Relaxed structures from a DFT study of atomic O adsorbed on Ge(100)-(2×1), with one H on each dimer atom

They can include metastable forms and reference structures, such as a clean host or a free molecule. Learned potentials proposed many of the starting structures, and made any amorphous part.

A slab (Ge56H24O), relaxed in r2SCAN+rVV10 with the first 32 atoms held:
81
Lattice="11.3135 0 0 0 11.3135 0 0 0 28" pbc="T T F"
H 3.677 0.849 5.007
H 9.331 0.846 5
H 4.808 1.98 5.007
H 10.467 1.982 5
H 0.846 3.674 5
H 6.505 3.677 5.007
H 1.982 4.811 5
H 7.637 4.808 5.007
H 3.674 6.503 5
H 9.334 6.505 5.007
H 4.811 7.639 5
H 10.465 7.637 5.007
H 0.849 9.334 5.007
H 6.503 9.331 5
H 1.98 10.465 5.007
H 7.639 10.467 5
Ge 2.828 0 5.937
Ge 8.485 0 5.937
Ge 0 2.828 5.937
Ge 5.657 2.828 5.937
Ge 2.828 5.657 5.937
Ge 8.485 5.657 5.937
Ge 0 8.485 5.937
Ge 5.657 8.485 5.937
Ge 1.414 1.414 7.352
Ge 7.071 1.414 7.352
Ge 4.243 4.243 7.352
Ge 9.899 4.243 7.352
Ge 1.414 7.071 7.352
Ge 7.071 7.071 7.352
Ge 4.243 9.899 7.352
Ge 9.899 9.899 7.352
Ge 11.291 0.021 8.757
Ge 8.507 2.809 8.757
Ge 2.807 2.85 8.758
Ge 0.023 5.634 8.76
Ge 5.636 5.679 8.758
Ge 2.848 8.463 8.757
Ge 8.463 8.507 8.758
Ge 5.679 11.291 8.758
Ge 4.243 1.414 10.083
Ge 7.073 4.246 10.085
Ge 9.899 7.071 10.085
Ge 1.411 9.897 10.085
Ge 9.9 1.416 10.249
Ge 4.24 7.07 10.249
Ge 1.415 4.241 10.255
Ge 7.072 9.898 10.255
Ge 2.828 -0.001 11.443
Ge 5.658 2.829 11.443
Ge 8.488 5.659 11.452
Ge 11.311 8.483 11.452
Ge 8.488 0.003 11.709
Ge 0.001 2.824 11.713
Ge 2.833 5.655 11.713
Ge 5.654 8.482 11.709
Ge 1.499 1.329 13.002
Ge 6.991 1.498 12.998
Ge 4.328 4.157 13.003
Ge 9.82 4.318 13.005
Ge 7.139 6.986 13.009
Ge 1.339 7.15 13.005
Ge 9.985 9.831 13.009
Ge 4.159 9.979 12.998
Ge 5.127 0.53 14.254
Ge 3.361 2.296 14.26
Ge 7.955 3.357 14.265
Ge 6.186 5.118 14.269
Ge 10.807 6.163 14.268
Ge 9.042 7.928 14.253
Ge 2.299 9.015 14.265
Ge 0.538 10.784 14.269
H 5.508 0.148 15.696
H 2.988 2.669 15.704
H 8.332 2.974 15.706
H 5.804 5.493 15.709
H 11.169 5.801 15.716
H 2.682 8.638 15.706
H 0.164 11.166 15.709
O 8.707 8.264 15.988
H 8.027 8.938 16.093
